Relaxed surfaces of Y3InO6 (R-3)

Miller indices refer to the conventional cell with roughly a = 9.6 Å, c = 11.2 Å. A slab's termination, or an adsorbate's site, needn't be the most stable one. Unless it was free, the lattice is the bulk crystal's, which may come from another functional.

A (0001) slab (12 In, 72 O and 36 Y atoms), relaxed in r2SCAN+rVV10:
120
Lattice="9.5033 0 0 0 16.4601 0 0 0 26.332" pbc="T T F"
In 0.01 0.007 7.612
O 3.553 12.166 8.52
O 6.704 13.486 8.536
O 3.996 15.51 8.541
O 8.307 3.921 8.583
O 1.927 5.214 8.567
O 8.756 7.323 8.582
O 7.8 0.229 8.709
O 1.051 1.359 8.742
O 0.661 14.882 8.732
O 5.835 9.683 9.044
Y 5.555 0.423 9.148
O 5.445 6.559 9.067
O 2.945 8.454 9.09
Y 2.345 3.237 9.193
Y 1.626 12.808 9.172
Y 6.339 4.642 9.288
Y 0.812 8.636 9.336
Y 7.061 11.409 9.253
In 9.493 5.51 9.411
In 4.753 13.689 9.358
Y 3.377 6.441 9.819
Y 6.971 7.951 9.796
Y 3.88 10.303 9.795
O 3.691 1.435 9.921
Y 8.597 2.207 9.883
O 4.168 4.227 9.949
O 1.611 10.754 9.941
O 8.956 12.587 9.95
Y 8.045 14.576 9.862
Y 2.356 16.135 9.883
O 6.383 2.385 9.965
O 8.445 9.756 9.978
O 0.774 3.574 10.611
O 5.494 12.058 10.645
O 2.763 13.996 10.59
O 5.974 15.348 10.577
O 7.65 5.676 10.666
O 1.126 6.939 10.683
In 4.742 2.711 11.335
In 0.004 11.011 11.328
O 8.707 1.717 12.074
O 3.63 6.684 12.08
O 6.641 8.02 12.064
O 3.992 9.985 12.055
O 8.393 14.93 12.052
O 1.89 16.279 12.056
O 5.803 4.05 12.649
O 0.629 9.404 12.618
O 5.365 1.19 12.72
O 3.098 2.95 12.686
O 7.835 11.252 12.661
O 1.029 12.302 12.695
Y 6.241 15.58 12.748
Y 0.874 3.268 12.771
Y 7.168 5.878 12.777
Y 1.491 7.31 12.798
Y 5.583 11.512 12.765
Y 2.407 14.058 12.763
In 0 0 13.166
In 4.752 8.23 13.166
Y 8.013 9.15 13.534
Y 3.263 0.88 13.584
Y 7.096 2.402 13.569
O 8.475 4.159 13.637
Y 3.92 4.948 13.567
Y 2.335 10.582 13.555
Y 8.63 13.192 13.561
O 6.406 13.51 13.646
O 4.138 15.27 13.612
O 1.669 5.208 13.671
O 8.874 7.057 13.714
O 3.7 12.41 13.683
O 7.614 0.181 14.276
O 1.11 1.531 14.28
O 5.511 6.475 14.277
O 2.862 8.44 14.268
O 5.873 9.776 14.252
O 0.796 14.743 14.258
In 9.5 5.449 15.004
In 4.761 13.749 14.997
O 8.377 9.521 15.649
O 6.74 2.464 15.742
O 4.01 4.402 15.687
O 1.853 10.784 15.666
O 8.729 12.886 15.721
O 3.529 1.112 15.755
Y 7.147 0.326 16.449
O 0.548 3.873 16.382
O 7.892 5.706 16.391
O 1.059 6.704 16.354
O 5.335 12.233 16.383
O 3.12 14.075 16.367
Y 0.906 14.253 16.449
O 5.812 15.025 16.411
Y 1.459 1.884 16.47
Y 5.623 6.157 16.537
Y 2.533 8.509 16.536
Y 6.127 10.019 16.513
In 0.01 10.951 16.921
In 4.75 2.771 16.974
Y 8.691 7.824 16.996
Y 3.164 11.818 17.044
Y 2.442 5.052 17.079
Y 7.158 13.223 17.139
Y 7.877 3.652 17.16
O 6.559 8.006 17.242
Y 3.949 16.037 17.184
O 3.669 6.777 17.288
O 4.058 9.901 17.265
O 8.842 1.579 17.6
O 8.453 15.101 17.59
O 1.704 16.231 17.623
O 1.197 12.54 17.749
O 5.507 0.95 17.791
O 2.8 2.974 17.796
O 5.95 4.294 17.812
O 0.748 9.137 17.75
O 7.576 11.247 17.765
In 9.493 16.453 18.72

A (21-34) slab (10 In, 60 O and 30 Y atoms), relaxed in r2SCAN+rVV10:
100
Lattice="6.6051 0 0 0.463 21.1005 0 0 0 24.6068" pbc="T T F"
O 4.554 16.738 7.74
Y 4.697 9.334 7.847
O 6.332 10.901 7.945
O 6.033 19.159 7.891
O 1.126 5.759 8.03
O 2.699 8.665 8.15
O 2.771 13.309 8.153
In 6.54 17.185 8.24
Y 3.867 18.91 8.24
O 6.247 2.257 8.292
Y 0.687 12.811 8.282
O 4.021 21.056 8.302
O 3.504 4.438 8.437
In 3.063 6.48 8.371
O 5.047 7.353 8.443
Y 2.897 15.532 8.406
O 0.574 15.099 8.511
Y 5.791 0.18 8.628
Y 1.318 3.65 8.663
O 2.002 17.608 8.66
Y 4.659 3.19 9.7
Y 6.666 6.643 9.731
O 4.215 10.416 9.718
O 5.825 12.944 9.916
Y 3.615 12.587 10.045
O 1.264 20.638 10.05
O 2.451 2.427 10.172
O 6.522 4.423 10.18
In 6.243 10.782 10.173
In 2.84 0.321 10.273
Y 2.461 9.131 10.322
O 3.757 14.954 10.27
O 2.311 6.893 10.364
O 1.654 11.539 10.369
O 6.31 17.237 10.401
O 3.75 19.143 10.437
O 4.924 0.968 10.555
O 0.254 8.826 10.564
Y 6.044 15.043 10.605
Y 1.55 18.525 10.789
O 4.108 4.152 11.74
O 5.548 6.608 11.824
Y 6.506 0.5 12.007
O 1.019 14.456 12.014
Y 4.875 18.02 11.962
Y 3.309 6.249 12.195
O 2.194 0.496 12.348
In 6.142 4.58 12.303
O 3.485 8.664 12.258
O 6.058 10.95 12.297
O 3.46 12.954 12.292
In 3.071 15.13 12.303
O 2.682 17.307 12.315
O 6.689 19.311 12.31
Y 2.37 2.911 12.411
Y 5.778 8.66 12.6
Y 1.267 12.24 12.645
O 5.123 15.805 12.592
O 0.131 2.552 12.783
O 1.571 5.008 12.867
Y 4.592 11.736 13.818
O 5.425 0.334 14.043
Y 6.703 15.218 14.002
O 0.755 8.192 14.052
O 3.368 2.267 14.243
O 2.392 11.118 14.17
O 6.437 13.024 14.206
O 4.488 18.722 14.238
Y 3.218 0.03 14.285
In 2.839 8.839 14.334
O 2.385 15.307 14.337
O 5.762 4.737 14.427
O 3.228 6.733 14.435
In 6.504 19.478 14.434
O 4.878 9.622 14.556
Y 2.527 17.674 14.562
O 6.922 17.317 14.69
Y 5.618 2.517 14.876
Y 1.02 5.97 14.906
O 1.927 19.844 14.889
Y 4.361 5.51 15.943
O 4.14 12.653 15.947
Y 6.493 8.98 15.979
O 5.568 15.162 16.095
O 0.632 1.808 16.164
In 2.616 2.68 16.236
O 2.175 4.723 16.17
Y 3.245 14.729 16.201
O 6.037 6.903 16.315
O 2.121 9.205 16.305
Y 5.455 17.45 16.325
Y 2.275 11.35 16.367
In 6.207 13.076 16.366
O 2.98 0.495 16.457
O 3.371 16.952 16.453
O 4.553 3.401 16.577
O 6.714 11.102 16.716
O 6.415 19.36 16.661
Y 1.445 20.926 16.759
O 1.588 13.522 16.867

A (10-11) slab (8 In, 48 O and 24 Y atoms), relaxed in r2SCAN+rVV10 with the first 34 atoms held:
80
Lattice="9.1758 0 0 0 9.5033 0 0 0 28.4933" pbc="T T F"
O 0.948 3.613 11.988
O 5.536 8.365 11.988
Y 0.046 1.461 12.13
O 7.351 2.85 12.109
Y 4.634 6.212 12.13
O 2.764 7.602 12.109
In 3.755 0 12.578
In 8.343 4.752 12.578
O 4.746 1.902 13.047
Y 2.875 3.291 13.026
O 0.158 6.653 13.047
Y 7.463 8.043 13.026
O 1.973 1.139 13.169
O 6.561 5.89 13.169
O 7.996 0.624 13.818
O 3.408 5.375 13.818
Y 6.553 2.34 14.247
Y 1.965 7.092 14.247
O 8.154 3.989 14.628
O 3.566 8.74 14.628
O 2.348 3.104 15.239
O 6.936 7.856 15.239
Y 2.136 0.879 15.478
Y 6.724 5.631 15.478
O 5.474 3.728 15.647
O 0.886 8.479 15.647
In 8.176 0 15.876
In 3.588 4.752 15.876
O 6.29 1.024 16.105
O 1.702 5.776 16.105
Y 0.452 3.872 16.274
Y 5.04 8.624 16.274
O 0.24 1.648 16.513
O 4.828 6.399 16.513
Y 1.755 6.95 7.886
O 0.101 5.394 7.957
O 3.391 8.547 8.088
O 7.094 7.872 8.614
O 2.694 3.095 8.73
Y 7.223 5.742 8.9
Y 2.385 0.87 8.961
O 0.891 8.47 9.016
O 5.975 3.877 9.098
In 4.037 4.61 9.354
In 8.237 9.465 9.377
Y 5.141 8.541 9.543
O 6.445 0.847 9.639
Y 0.822 3.961 9.583
O 2.238 5.831 9.614
O 0.404 1.677 9.758
O 5.129 6.369 9.896
O 3.78 0.738 10.529
O 8.553 5.529 10.596
Y 5.619 2.403 10.841
Y 0.946 7.181 11.017
O 4.137 4.104 11.387
O 8.747 8.89 11.392
O 3.64 0.771 17.024
O 8.252 5.548 17.022
Y 5.193 2.392 17.419
Y 0.699 7.198 17.613
O 3.687 4.077 17.919
O 8.336 8.951 17.953
O 5.199 8.355 18.59
O 0.519 3.657 18.745
O 2.614 7.467 18.665
Y 8.816 1.506 18.817
O 6.87 3.118 18.793
Y 4.41 6.125 18.761
In 7.992 4.99 19.046
In 3.288 9.401 18.955
O 1.664 1.105 19.531
O 4.397 1.64 19.481
Y 2.633 3.138 19.599
O 8.916 6.781 19.554
Y 7.171 8.182 19.63
O 6.304 6.04 19.721
O 7.323 0.82 20.386
Y 5.848 2.585 20.621
O 4.178 3.998 20.762

A (21-34) slab (16 In, 96 O and 48 Y atoms), relaxed in r2SCAN+rVV10 with the first 62 atoms held:
160
Lattice="6.6051 0 0 0.463 21.1005 0 0 0 30.7978" pbc="T T F"
O 2.16 0.566 12.31
In 6.142 4.58 12.303
In 3.071 15.13 12.303
Y 2.348 2.893 12.44
O 6.05 10.96 12.371
O 3.489 12.977 12.39
O 5.127 15.854 12.559
O 0.11 2.544 12.732
Y 5.818 8.707 12.661
O 1.584 5.019 12.829
Y 1.314 12.218 12.79
O 4.327 18.972 13.841
O 5.337 0.346 13.938
Y 4.596 11.772 13.88
Y 6.698 15.284 14.01
O 0.783 8.136 14.112
Y 3.563 21.098 14.231
O 2.421 11.013 14.28
O 6.466 13.031 14.3
O 3.288 2.324 14.361
O 5.818 4.689 14.434
In 2.839 8.86 14.367
O 2.391 15.396 14.374
In 6.374 19.41 14.367
O 3.258 6.707 14.454
Y 2.579 17.723 14.503
O 4.896 9.584 14.622
Y 5.586 2.437 14.725
O 6.947 17.374 14.796
Y 1.083 5.948 14.854
O 1.815 19.849 14.893
Y 4.365 5.502 15.944
O 4.095 12.701 15.905
O 5.569 15.176 16.002
Y 6.466 9.014 16.073
O 0.552 1.866 16.175
O 2.19 4.743 16.344
Y 3.331 14.828 16.294
In 2.608 2.59 16.431
O 6.235 6.761 16.363
O 2.16 9.126 16.437
In 6.142 13.14 16.431
O 3.519 17.155 16.424
O 3.026 0.437 16.518
O 6.05 19.52 16.498
Y 2.348 11.453 16.567
O 4.664 3.314 16.686
Y 5.818 17.267 16.788
O 6.715 11.104 16.86
Y 1.314 20.778 16.918
O 1.584 13.579 16.957
O 3.864 6.431 17.968
Y 4.596 20.333 18.008
Y 6.235 2.744 18.137
O 5.337 8.906 18.065
O 0.783 16.696 18.239
O 6.003 0.491 18.427
Y 3.1 8.557 18.358
O 2.421 19.574 18.407
In 5.91 6.87 18.494
O 3.288 10.884 18.488
In 2.839 17.42 18.494
O 4.508 16.734 7.681
O 5.991 19.165 7.832
Y 4.729 9.344 7.917
O 6.364 10.903 7.979
O 1.129 5.795 8.057
Y 3.818 18.927 8.14
O 2.722 8.696 8.2
Y 0.613 12.864 8.193
O 2.707 13.28 8.214
In 6.498 17.183 8.179
O 3.983 21.079 8.231
O 6.233 2.276 8.29
O 3.495 4.456 8.447
In 3.069 6.505 8.396
O 0.541 15.111 8.449
Y 2.879 15.529 8.415
O 5.056 7.353 8.493
Y 5.752 0.194 8.576
O 1.971 17.603 8.583
Y 1.305 3.678 8.668
Y 4.646 3.201 9.704
Y 6.684 6.67 9.776
O 4.256 10.436 9.777
O 5.833 12.949 9.894
O 1.233 20.652 9.997
Y 3.59 12.58 10.105
In 2.798 0.342 10.209
O 2.438 2.453 10.169
O 6.502 4.443 10.183
In 6.292 10.829 10.233
O 3.766 14.933 10.268
O 6.297 17.22 10.323
O 3.698 19.167 10.326
O 2.328 6.907 10.393
Y 2.487 9.155 10.38
O 4.886 0.955 10.509
O 0.267 8.85 10.606
O 1.71 11.468 10.571
Y 6.062 15.039 10.622
Y 1.52 18.511 10.718
O 4.111 4.127 11.78
Y 4.819 18.049 11.835
O 5.575 6.623 11.872
Y 6.468 0.464 11.951
O 1.022 14.422 12.039
Y 3.348 6.259 12.192
O 2.641 17.276 12.218
O 6.696 19.287 12.245
O 3.517 8.652 12.308
O 1.931 2.799 18.49
Y 2.099 5.192 18.605
O 5.82 13.264 18.553
O 3.27 15.274 18.58
Y 5.585 10.986 18.847
O 4.889 18.129 18.759
O 6.478 4.827 18.926
O 1.336 7.323 19.018
Y 1.092 14.501 18.963
Y 4.391 14.04 20.08
O 5.18 2.601 20.192
Y 6.454 17.512 20.176
O 4.201 21.083 20.227
O 0.562 10.496 20.289
Y 2.961 2.296 20.417
O 3.119 4.543 20.405
O 2.213 13.384 20.472
O 6.218 15.33 20.474
O 2.144 17.618 20.53
In 5.761 0.621 20.565
O 5.55 7.007 20.615
O 3.01 8.997 20.628
In 2.649 11.109 20.589
Y 2.321 19.971 20.693
O 4.678 11.899 20.801
O 6.682 19.602 20.904
O 1.192 1.014 21.021
Y 5.369 4.78 21.022
Y 0.802 8.249 21.094
Y 4.143 7.773 22.129
Y 6.301 11.256 22.222
O 3.94 14.948 22.215
O 0.391 4.098 22.305
O 5.369 17.44 22.349
In 2.379 4.945 22.402
O 1.953 6.995 22.351
Y 3.032 17.022 22.383
O 5.82 9.174 22.508
O 2.726 2.755 22.597
O 1.928 11.472 22.566
In 6.018 15.368 22.619
O 3.203 19.271 22.584
Y 5.297 19.687 22.605
O 4.318 5.656 22.74
Y 2.092 13.624 22.657
O 5.689 0.548 22.819
Y 0.718 2.107 22.88
O 6.525 13.386 22.965
O 1.403 15.817 23.117
